Relaxed structures: I4/mmm Ba3In2O6(001) on P4/nmm BaZrN2(001)

1 cell of Ba3In2O6(001) on 1 of BaZrN2(001), with [100] along [100]; the film is strained by −0.7% and −0.7% in the plane and +0.6% along its normal. The learned potential PET-MAD placed the film on the substrate, for up to three pairs of terminations. DFT then relaxed up to 6 Å on each side of the interface, with the rest of the substrate held and the rest of the film rigid, and the same atoms of each slab alone.

The interface (15 Ba, 6 In, 12 N, 18 O and 6 Zr atoms), relaxed in r2SCAN+rVV10:
57
Lattice="4.1627 0 0 0 4.1627 0 0 0 69.12" pbc="T T F"
Ba 0.007 2.078 6.855
N 2.077 4.157 7.204
Zr 2.082 4.161 9.18
N 2.081 2.079 9.916
N 0.002 4.159 9.914
Zr 0 2.081 10.637
N 0 2.081 12.626
Ba 2.081 0 12.809
Ba 0 2.081 15.354
N 2.081 0 15.537
Zr 2.081 0 17.528
N 0 0 18.262
N 2.081 2.081 18.262
Zr 0 2.081 18.996
N 0 2.081 20.988
Ba 2.081 0 21.171
Ba 0 2.081 23.716
N 2.081 0 23.898
Zr 2.081 0 25.887
N 0 0 26.625
N 2.081 2.081 26.625
Zr 4.162 2.081 27.363
N 4.162 2.081 29.351
Ba 2.081 4.162 29.464
O 2.08 4.161 31.962
Ba 4.161 2.08 32.225
In 2.08 4.161 34.038
O 2.08 2.08 34.414
O 4.161 4.161 34.414
Ba 4.161 2.079 36.228
O 2.081 2.079 38.035
O 4.159 4.161 38.036
In 2.078 4.16 38.441
Ba 4.16 2.079 40.194
O 2.078 4.16 40.53
O 4.16 2.079 42.753
Ba 2.079 4.16 43.089
In 4.16 2.079 44.842
O 2.078 2.08 45.247
O 4.162 4.16 45.247
Ba 2.08 4.161 47.062
O 2.078 2.079 48.877
O 0 4.16 48.876
In 4.159 2.079 49.282
Ba 2.079 4.16 51.034
O 4.16 2.079 51.37
O 2.079 4.16 53.594
Ba 4.16 2.079 53.93
In 2.079 4.16 55.682
O 2.08 2.078 56.088
O 4.16 4.162 56.088
Ba 4.16 2.078 57.909
O 2.078 2.08 59.726
O 4.16 4.16 59.725
In 2.08 4.162 60.135
Ba 0 2.077 61.883
O 2.075 0.003 62.198

The strained slab of I4/mmm Ba3In2O6(001) alone (9 Ba, 6 In and 18 O atoms), relaxed in r2SCAN+rVV10:
33
Lattice="4.1627 0 0 0 4.1627 0 0 0 44.8" pbc="T T F"
O 2.014 4.159 7.28
Ba 0.031 2.075 7.597
In 2.081 4.157 9.338
O 2.077 2.075 9.741
O 4.158 4.157 9.745
Ba 4.158 2.076 11.562
O 2.078 2.076 13.374
O 4.156 4.157 13.375
In 2.075 4.157 13.78
Ba 4.156 2.076 15.532
O 2.075 4.157 15.868
O 4.156 2.075 18.092
Ba 2.075 4.157 18.428
In 4.156 2.075 20.18
O 2.075 2.077 20.586
O 4.158 4.156 20.586
Ba 2.076 4.157 22.4
O 2.074 2.076 24.216
O 4.159 4.157 24.214
In 4.156 2.076 24.62
Ba 2.075 4.157 26.373
O 4.156 2.076 26.709
O 2.075 4.157 28.933
Ba 4.157 2.075 29.268
In 2.075 4.156 31.021
O 2.077 2.075 31.427
O 4.156 4.158 31.426
Ba 4.157 2.075 33.248
O 2.074 2.076 35.065
O 4.157 4.156 35.063
In 2.076 4.159 35.473
Ba 4.159 2.073 37.222
O 2.072 4.162 37.537
